Relaxed surfaces of KYHgSe3 (Cmcm)

Miller indices refer to the conventional cell with roughly a = 4.2 Å, b = 14.6 Å, c = 10.9 Å. A slab's termination, or an adsorbate's site, needn't be the most stable one. Unless it was free, the lattice is the bulk crystal's, which may come from another functional.

A (010) slab (8 Hg, 8 K, 24 Se and 8 Y atoms), relaxed in r2SCAN+rVV10:
48
Lattice="8.4027 0 0 0 10.9993 0 0 0 30.163" pbc="T T F"
K 8.397 2.75 8.104
K 6.286 8.249 8.267
Se 2.078 0.418 9.511
Se 6.329 0.444 9.49
Se 2.078 5.081 9.511
Se 6.329 5.056 9.49
Se 0.076 8.249 10.458
Se 4.121 8.249 10.462
Hg 2.27 2.75 10.551
Hg 6.22 2.75 10.712
Y 4.193 5.516 11.437
Y 4.193 10.983 11.437
Y 0.007 5.505 11.487
Y 0.007 10.994 11.487
Hg 6.309 8.249 12.089
Hg 2.087 8.249 12.292
Se 0.02 2.75 12.366
Se 4.197 2.75 12.464
Se 2.117 5.944 13.419
Se 6.286 5.992 13.388
Se 6.286 10.507 13.388
Se 2.117 10.555 13.419
K 2.052 2.75 15
K 6.358 2.75 14.964
K 4.25 8.249 15.163
K 8.347 8.249 15.199
Se 4.185 0.444 16.743
Se 4.185 5.056 16.743
Se 0.017 0.493 16.775
Se 0.017 5.007 16.775
Se 2.105 8.249 17.698
Se 6.283 8.249 17.797
Hg 4.215 2.75 17.871
Hg 8.396 2.75 18.074
Y 2.109 0.017 18.726
Y 6.295 0.006 18.676
Y 2.109 5.483 18.726
Y 6.295 5.494 18.676
Hg 0.082 8.249 19.451
Hg 4.033 8.249 19.612
Se 2.181 2.75 19.701
Se 6.226 2.75 19.705
Se 4.224 5.918 20.652
Se 8.376 5.944 20.673
Se 4.224 10.581 20.652
Se 8.376 10.555 20.673
K 0.016 2.75 21.896
K 6.308 8.249 22.059

A (010) slab (4 Hg, 4 K, 12 Se and 4 Y atoms), relaxed in r2SCAN+rVV10:
24
Lattice="4.2014 0 0 0 10.9993 0 0 0 30.163" pbc="T T F"
K 0 2.75 8.201
Se 2.101 0.545 9.511
Se 2.101 4.955 9.511
Se 0 8.249 10.315
Hg 2.101 2.75 10.933
Y 0 5.559 11.454
Y 0 10.94 11.454
Hg 2.101 8.249 11.979
Se 0 2.75 12.575
Se 2.101 6.017 13.359
Se 2.101 10.482 13.359
K 0 8.249 15.047
K 2.101 2.75 15.116
Se 0 0.517 16.804
Se 0 4.982 16.804
Se 2.101 8.249 17.588
Hg 0 2.75 18.184
Y 2.101 0.059 18.709
Y 2.101 5.44 18.709
Hg 0 8.249 19.23
Se 2.101 2.75 19.848
Se 0 6.044 20.652
Se 0 10.454 20.652
K 2.101 8.249 21.962

A (130) slab (8 Hg, 8 K, 24 Se and 8 Y atoms), relaxed in r2SCAN+rVV10 with the first 22 atoms held:
48
Lattice="9.6261 0 0 0 10.9993 0 0 0 27.3931" pbc="T T F"
K 6.894 2.75 11.331
Se 0.572 2.75 11.414
Se 4.212 0.493 11.787
Se 4.212 5.006 11.787
Y 1.374 0 12.109
Y 1.374 5.5 12.109
Se 8.163 5.993 12.43
Se 8.163 10.506 12.43
Se 2.176 8.249 12.803
K 5.481 8.249 12.886
Hg 9.123 8.249 13.261
Hg 0.501 2.75 14.132
K 4.143 2.75 14.507
Se 7.448 2.75 14.59
Se 1.461 0.493 14.963
Se 1.461 5.006 14.963
Y 8.25 0 15.284
Y 8.25 5.5 15.284
Se 5.412 5.993 15.606
Se 5.412 10.506 15.606
Se 9.052 8.249 15.979
K 2.73 8.249 16.062
Hg 6.374 2.75 7.983
Se 6.78 0.333 8.214
K 0.178 2.75 8.169
Se 3.436 2.75 8.167
Se 6.78 5.167 8.214
Y 4.143 5.503 9.079
Y 4.143 10.996 9.079
Se 1.299 5.937 9.262
Se 4.84 8.249 9.285
Se 1.299 10.562 9.262
K 8.212 8.249 9.446
Hg 2.248 8.249 9.966
Hg 3.232 2.75 10.822
Hg 6.392 8.249 16.571
Hg 7.377 2.75 17.428
K 1.413 2.75 17.947
Se 8.325 0.437 18.131
Se 4.785 2.75 18.108
Se 8.325 5.063 18.131
Y 5.482 0.003 18.314
Y 5.482 5.496 18.314
Se 2.844 5.832 19.179
Se 6.188 8.249 19.226
K 9.446 8.249 19.224
Se 2.844 10.667 19.179
Hg 3.25 8.249 19.41

A (011) slab (6 Hg, 6 K, 18 Se and 6 Y atoms), relaxed in r2SCAN+rVV10:
36
Lattice="4.2014 0 0 0 18.2419 0 0 0 29.5237" pbc="T T F"
Hg 0 0.309 8.101
Se 2.101 1.709 8.607
Se 0 16.106 8.855
Se 2.101 6.516 9.567
K 0 3.627 10.367
Y 2.101 17.365 10.357
Y 0 8.345 10.552
K 0 12.647 10.638
Se 2.101 10.161 10.699
Se 0 0.421 11.924
Se 2.101 14.887 11.942
Hg 2.101 6.066 12.091
Hg 0 16.294 12.941
Se 2.101 3.739 13.201
Se 0 7.47 13.234
Se 0 12.256 14.009
K 2.101 9.59 14.615
Y 0 4.977 14.762
Y 2.101 14.098 14.762
K 2.101 0.365 14.909
Se 0 15.941 15.515
Se 0 2.485 16.29
Se 2.101 6.216 16.322
Hg 0 11.903 16.583
Hg 2.101 3.889 17.433
Se 0 9.534 17.6
Se 2.101 13.31 17.582
Se 2.101 18.036 18.825
K 0 15.55 18.885
Y 0 1.61 18.972
K 0 6.328 19.157
Y 2.101 10.832 19.166
Se 2.101 3.439 19.957
Se 0 12.09 20.668
Se 2.101 8.246 20.917
Hg 0 9.646 21.423

A (010) slab (12 Hg, 12 K, 36 Se and 12 Y atoms), relaxed in r2SCAN+rVV10 with the first 28 atoms held:
72
Lattice="8.4027 0 0 0 10.9993 0 0 0 37.4394" pbc="T T F"
K 2.101 2.75 15.056
K 6.302 2.75 15.056
K 0 8.249 15.107
K 4.201 8.249 15.107
Se 0 0.493 16.785
Se 4.201 0.493 16.785
Se 0 5.006 16.785
Se 4.201 5.006 16.785
Se 2.101 8.249 17.659
Se 6.302 8.249 17.659
Hg 0 2.75 18.055
Hg 4.201 2.75 18.055
Y 2.101 0 18.72
Y 6.302 0 18.72
Y 2.101 5.5 18.72
Y 6.302 5.5 18.72
Hg 0 8.249 19.384
Hg 4.201 8.249 19.384
Se 2.101 2.75 19.781
Se 6.302 2.75 19.781
Se 0 5.993 20.654
Se 4.201 5.993 20.654
Se 0 10.506 20.654
Se 4.201 10.506 20.654
K 0 2.75 22.333
K 4.201 2.75 22.333
K 2.101 8.249 22.383
K 6.302 8.249 22.383
K 0.006 2.75 8.113
K 6.295 8.249 8.258
Se 2.069 0.428 9.52
Se 6.329 0.451 9.498
Se 6.329 5.049 9.498
Se 2.069 5.072 9.52
Se 4.128 8.249 10.442
Se 0.066 8.249 10.455
Hg 2.245 2.75 10.601
Hg 6.229 2.75 10.738
Y 4.189 5.512 11.439
Y 4.189 10.987 11.439
Y 0.004 0.001 11.495
Y 0.004 5.499 11.495
Hg 6.302 8.249 12.085
Hg 2.094 8.249 12.243
Se 0.011 2.75 12.411
Se 4.198 2.75 12.479
Se 2.118 5.956 13.418
Se 6.28 5.994 13.388
Se 2.118 10.543 13.418
Se 6.28 10.505 13.388
Se 6.285 0.457 24.021
Se 6.285 5.043 24.021
Se 2.123 0.495 24.051
Se 2.123 5.005 24.051
Se 4.205 8.249 24.961
Se 8.391 8.249 25.028
Hg 6.308 2.75 25.197
Hg 2.1 2.75 25.354
Y 8.398 -0.001 25.944
Y 8.398 5.501 25.944
Y 4.213 0.012 26.001
Y 4.213 5.487 26.001
Hg 2.174 8.249 26.701
Hg 6.157 8.249 26.839
Se 4.275 2.75 26.997
Se 8.337 2.75 26.985
Se 6.334 5.928 27.919
Se 2.074 5.95 27.941
Se 2.074 10.548 27.941
Se 6.334 10.571 27.919
K 2.108 2.75 29.181
K 8.397 8.249 29.327
